Relaxed crystal structures

NaFeGe2O6 (C2/c), relaxed in r2SCAN+U:
{"group": "C2/c", "cell": {"a": 10.043, "b": 8.911, "c": 5.524, "beta": 107.69}, "sites": [["Na", "4e", 0, 0.3003, 0.25], ["Fe", "4e", 0, 0.9031, 0.25], ["Ge", "8f", 0.2879, 0.0937, 0.2303], ["O", "8f", 0.1053, 0.0812, 0.131], ["O", "8f", 0.3573, 0.2714, 0.302], ["O", "8f", 0.3619, 0.0072, 0.0157]]}

CsNaFeO3 (Cmcm), relaxed in r2SCAN+U:
{"group": "Cmcm", "cell": {"a": 5.912, "b": 11.188, "c": 5.54}, "sites": [["Fe", "4c", 0, 0.0419, 0.25], ["O", "4c", 0, 0.2041, 0.25], ["O", "8e", 0.2081, 0, 0], ["Na", "4c", 0, 0.4167, 0.25], ["Cs", "4c", 0, 0.734, 0.25]]}

RbNaFeO3 (Cmcm), relaxed in r2SCAN+U:
{"group": "Cmcm", "cell": {"a": 5.766, "b": 10.998, "c": 5.456}, "sites": [["Fe", "4c", 0, 0.044, 0.25], ["O", "4c", 0, 0.2091, 0.25], ["O", "8e", 0.2126, 0, 0], ["Na", "4c", 0, 0.4157, 0.25], ["Rb", "4c", 0, 0.7366, 0.25]]}

NaFePt2O6 (P21/m), relaxed in r2SCAN+U:
{"group": "P2_1/m", "cell": {"a": 10.591, "b": 3.085, "c": 8.733, "beta": 111.1}, "sites": [["Fe", "2e", 0.0558, 0.25, 0.895], ["Pt", "2e", 0.2298, 0.75, 0.7344], ["Pt", "2e", 0.4106, 0.25, 0.5803], ["Na", "2e", 0.2554, 0.75, 0.2185], ["O", "2e", 0.1946, 0.75, 0.9401], ["O", "2e", 0.366, 0.25, 0.7836], ["O", "2e", 0.5476, 0.75, 0.6344], ["O", "2e", 0.0764, 0.25, 0.1348], ["O", "2e", 0.8994, 0.75, 0.316], ["O", "2e", 0.7206, 0.25, 0.48]]}

NaFePt2O6 (P21/m), relaxed in r2SCAN+U:
{"group": "P2_1/m", "cell": {"a": 9.541, "b": 3.075, "c": 8.923, "beta": 119.33}, "sites": [["Fe", "2e", 0.9959, 0.25, 0.3464], ["Pt", "2e", 0.6567, 0.25, 0.641], ["Pt", "2e", 0.3661, 0.25, 0.0233], ["Na", "2e", 0.6963, 0.25, 0.3398], ["O", "2e", 0.1125, 0.25, 0.6106], ["O", "2e", 0.4037, 0.25, 0.5312], ["O", "2e", 0.4706, 0.25, 0.8688], ["O", "2e", 0.281, 0.25, 0.1918], ["O", "2e", 0.7809, 0.25, 0.0935], ["O", "2e", 0.8798, 0.25, 0.6791]]}

Na5Fe2Au3O10 (C2/m), relaxed in r2SCAN+U:
{"group": "C2/m", "cell": {"a": 16.812, "b": 3.01, "c": 11.33, "beta": 112.69}, "sites": [["Au", "2a", 0, 0, 0], ["Au", "4i", 0.1141, 0.5, 0.7654], ["Fe", "4i", 0.1945, 0, 0.5524], ["Na", "2c", 0, 0, 0.5], ["Na", "4i", 0.0866, 0.5, 0.3035], ["Na", "4i", 0.1928, 0, 0.1665], ["O", "4i", 0.0794, 0.5, 0.0913], ["O", "4i", 0.1965, 0, 0.7748], ["O", "4i", 0.031, 0, 0.7431], ["O", "4i", 0.2898, 0.5, 0.6155], ["O", "4i", 0.1153, 0.5, 0.5183]]}

NaFePd2O6 (P21/m), relaxed in r2SCAN+U:
{"group": "P2_1/m", "cell": {"a": 10.475, "b": 3.032, "c": 8.687, "beta": 109.83}, "sites": [["Fe", "2e", 0.0559, 0.25, 0.8919], ["Pd", "2e", 0.2306, 0.75, 0.7302], ["Pd", "2e", 0.411, 0.25, 0.5785], ["Na", "2e", 0.2591, 0.75, 0.2165], ["O", "2e", 0.1961, 0.75, 0.9362], ["O", "2e", 0.3678, 0.25, 0.7827], ["O", "2e", 0.5492, 0.75, 0.6371], ["O", "2e", 0.0769, 0.25, 0.1337], ["O", "2e", 0.8995, 0.75, 0.3219], ["O", "2e", 0.7208, 0.25, 0.4864]]}

NaFePd2O6 (C2/m), relaxed in r2SCAN+U:
{"group": "C2/m", "cell": {"a": 16.259, "b": 3.031, "c": 15.721, "beta": 140.12}, "sites": [["Fe", "4i", 0.2249, 0, 0.9016], ["Pd", "4i", 0.2261, 0.5, 0.7331], ["Pd", "4i", 0.236, 0, 0.5723], ["Na", "4i", 0.4991, 0.5, 0.1461], ["O", "4i", 0.3197, 0.5, 0.9155], ["O", "4i", 0.3273, 0, 0.7564], ["O", "4i", 0.3417, 0.5, 0.6076], ["O", "4i", 0.3592, 0, 0.1014], ["O", "4i", 0.368, 0.5, 0.2896], ["O", "4i", 0.3629, 0, 0.4552]]}

NaFePd2O6 (P21/m), relaxed in r2SCAN+U:
{"group": "P2_1/m", "cell": {"a": 9.074, "b": 3.026, "c": 10.094, "beta": 109.76}, "sites": [["Fe", "2e", 0.0559, 0.25, 0.9017], ["Pd", "2e", 0.2318, 0.75, 0.7375], ["Pd", "2e", 0.4035, 0.25, 0.5734], ["Na", "2e", 0.309, 0.75, 0.17], ["O", "2e", 0.2158, 0.75, 0.9262], ["O", "2e", 0.3906, 0.25, 0.765], ["O", "2e", 0.563, 0.75, 0.6174], ["O", "2e", 0.0961, 0.25, 0.1115], ["O", "2e", 0.917, 0.75, 0.2936], ["O", "2e", 0.7476, 0.25, 0.4614]]}

NaFePd2O6 (P21/m), relaxed in r2SCAN+U:
{"group": "P2_1/m", "cell": {"a": 10.366, "b": 3.026, "c": 8.939, "beta": 110.14}, "sites": [["Fe", "2e", 0.0914, 0.25, 0.9408], ["Pd", "2e", 0.2421, 0.75, 0.7414], ["Pd", "2e", 0.4139, 0.25, 0.5794], ["Na", "2e", 0.0934, 0.25, 0.3912], ["O", "2e", 0.2205, 0.75, 0.9489], ["O", "2e", 0.3786, 0.25, 0.786], ["O", "2e", 0.5487, 0.75, 0.6289], ["O", "2e", 0.0501, 0.25, 0.1329], ["O", "2e", 0.8946, 0.75, 0.317], ["O", "2e", 0.7247, 0.25, 0.4752]]}
